Relaxed structures: GaAs0.375Sb0.625/Al0.5Ga0.5As0.875Sb0.125 on InAs0.1875P0.8125(001)

Each layer is strained to the substrate's lattice, and an alloy is one quasirandom cell.

Bulk GaAs0.375Sb0.625, strained in its (001) plane (GaAs0.375Sb0.625), relaxed in r2SCAN+rVV10:
{"group": "Pm", "cell": {"a": 8.376, "b": 8.376, "c": 11.896, "beta": 90.0}, "sites": [["As", "1a", 0.0039, 0, 0.4326], ["As", "1a", 0.4954, 0, 0.9427], ["As", "1a", 0.4971, 0, 0.4328], ["As", "1b", 0.4952, 0.5, 0.4328], ["As", "2c", 0.2549, 0.2466, 0.192], ["Ga", "1a", 0.2515, 0, 0.312], ["Ga", "1a", 0.2629, 0, 0.8179], ["Ga", "1a", 0.7361, 0, 0.8214], ["Ga", "1a", 0.7501, 0, 0.3248], ["Ga", "1b", 0.2499, 0.5, 0.8078], ["Ga", "1b", 0.2616, 0.5, 0.3047], ["Ga", "1b", 0.7362, 0.5, 0.317], ["Ga", "1b", 0.7501, 0.5, 0.8122], ["Ga", "2c", 0.0013, 0.2362, 0.5557], ["Ga", "2c", 0.0128, 0.2497, 0.0737], ["Ga", "2c", 0.489, 0.2379, 0.0649], ["Ga", "2c", 0.4976, 0.2494, 0.5473], ["Sb", "1a", 0.0033, 0, 0.942], ["Sb", "1b", 0.0025, 0.5, 0.4337], ["Sb", "1b", 0.0042, 0.5, 0.9419], ["Sb", "1b", 0.4961, 0.5, 0.9412], ["Sb", "2c", 0.2535, 0.2454, 0.6832], ["Sb", "2c", 0.7457, 0.2457, 0.6833], ["Sb", "2c", 0.747, 0.2464, 0.1914]]}

Bulk Al0.5Ga0.5As0.875Sb0.125, strained in its (001) plane (8 Al, 14 As, 8 Ga and 2 Sb atoms), relaxed in r2SCAN+rVV10:
32
Lattice="8.3764 0 0 0 8.3764 0 0 0 11.0405" pbc="T T T"
Ga 4.102 4.194 0.624
Ga 0.096 4.284 0.686
Ga 4.171 8.364 0.687
Al 0.006 8.276 0.769
As 2.111 4.204 2.101
Sb 6.273 4.203 2.098
As 2.106 8.36 2.102
As 6.263 8.358 2.092
Al 6.283 1.992 3.532
Al 2.097 2.089 3.46
Ga 2.116 6.285 3.476
Al 6.27 6.381 3.556
As 0.017 2.077 4.859
As 4.174 2.081 4.855
As 0.02 6.298 4.864
As 4.174 6.302 4.86
Al 0.018 0 6.232
Al 0.001 4.189 6.207
Ga 4.187 4.21 6.19
Al 4.172 8.364 6.213
As 2.111 4.2 7.556
As 6.266 4.203 7.56
As 2.11 8.365 7.554
As 6.267 8.36 7.558
Ga 2.181 2.082 8.876
Al 6.179 2.095 8.886
Ga 2.102 6.298 8.936
Ga 6.275 6.28 8.965
Sb 0.015 2.085 10.326
As 4.168 2.081 10.326
As 0.02 6.299 10.319
As 4.168 6.291 10.322

A superlattice of the two layers (12 Al, 32 As, 36 Ga and 16 Sb atoms), relaxed in r2SCAN:
96
Lattice="8.3764 0 0 0 8.3764 0 0 0 34.4126" pbc="T T T"
Ga 4.064 0.034 0.803
Ga 4.096 4.149 0.764
Ga 0.106 4.187 0.78
Ga 0.133 8.372 0.816
Sb 6.276 0.016 2.241
As 2.112 4.17 2.243
Sb 6.276 4.17 2.239
As 2.109 0.016 2.294
Ga 2.162 6.272 3.624
Ga 2.1 2.103 3.687
Ga 6.285 2.093 3.823
Ga 6.188 6.282 3.761
As 0.028 2.098 5.136
As 4.166 2.097 5.127
As 4.149 6.278 5.126
Sb 0.017 6.278 5.184
Ga 4.17 0.004 6.501
Ga 4.172 4.184 6.506
Ga 0.013 0.125 6.616
Ga 0.011 4.063 6.622
Sb 2.128 0.04 8.139
Sb 6.245 0.037 8.138
Sb 2.128 4.148 8.139
Sb 6.245 4.151 8.139
Ga 2.094 6.282 9.635
Ga 6.285 6.28 9.678
Ga 2.203 2.095 9.755
Ga 6.164 2.097 9.789
Sb 0.022 2.098 11.239
As 4.156 2.098 11.24
Sb 0.03 6.278 11.238
Sb 4.162 6.279 11.226
Ga 4.111 0.105 12.697
Ga 4.102 4.083 12.713
Ga 0.093 0.003 12.809
Ga 0.103 4.184 12.826
As 2.14 0.031 14.186
Sb 6.251 0.034 14.245
As 2.141 4.155 14.229
Sb 6.251 4.151 14.247
Ga 2.201 6.304 15.545
Ga 2.107 2.068 15.651
Ga 6.144 6.279 15.748
Ga 6.29 2.094 15.862
As 0.07 2.074 17.126
As 4.135 2.08 17.128
Sb 0.046 6.301 17.072
As 4.112 6.298 17.13
Ga 4.147 0.011 18.541
Ga 0.13 4.108 18.514
Ga 4.07 4.181 18.471
Al 0.031 0.092 18.608
As 6.27 0.024 19.925
Sb 6.279 4.174 19.911
As 2.103 0.023 19.981
As 2.108 4.167 19.98
Ga 2.089 6.287 21.323
Al 6.264 2.003 21.41
Al 2.113 2.09 21.372
Al 6.293 6.382 21.36
As 0.008 2.081 22.738
As 0.008 6.3 22.73
As 4.184 6.303 22.684
As 4.18 2.082 22.761
Ga 4.19 4.226 24.067
Al 8.374 4.194 24.087
Al 4.176 8.349 24.087
Al 0.014 8.375 24.111
As 2.11 4.207 25.443
As 6.266 4.208 25.446
As 2.111 8.36 25.44
As 6.266 8.356 25.443
Ga 2.182 2.083 26.776
Al 6.178 2.095 26.771
Ga 2.101 6.298 26.84
Ga 6.275 6.281 26.856
Sb 0.006 2.086 28.233
As 4.178 2.081 28.227
As 0.011 6.3 28.224
As 4.178 6.289 28.226
Ga 4.114 4.194 29.579
Ga 0.085 4.291 29.642
Ga 4.183 8.361 29.638
Al 8.374 8.27 29.722
As 2.112 4.208 31.038
As 2.108 8.351 31.034
Sb 6.273 4.208 31.096
As 6.267 8.348 31.082
Al 2.087 2.083 32.372
Ga 2.131 6.287 32.425
Al 6.294 1.983 32.525
Al 6.26 6.384 32.582
As 0.062 2.069 33.822
As 4.132 2.071 33.783
As 0.065 6.301 33.834
As 4.135 6.301 33.883
